Relaxed crystal structures

MnPt2Be (P4/mmm), relaxed in r2SCAN:
{"group": "P4/mmm", "cell": {"a": 2.791, "c": 6.67}, "sites": [["Mn", "1a", 0, 0, 0], ["Be", "1b", 0, 0, 0.5], ["Pt", "2h", 0.5, 0.5, 0.2831]]}

Pt2MnAl (P4/mmm), relaxed in r2SCAN:
{"group": "P4/mmm", "cell": {"a": 2.845, "c": 7.172}, "sites": [["Mn", "1a", 0, 0, 0], ["Al", "1b", 0, 0, 0.5], ["Pt", "2h", 0.5, 0.5, 0.2649]]}
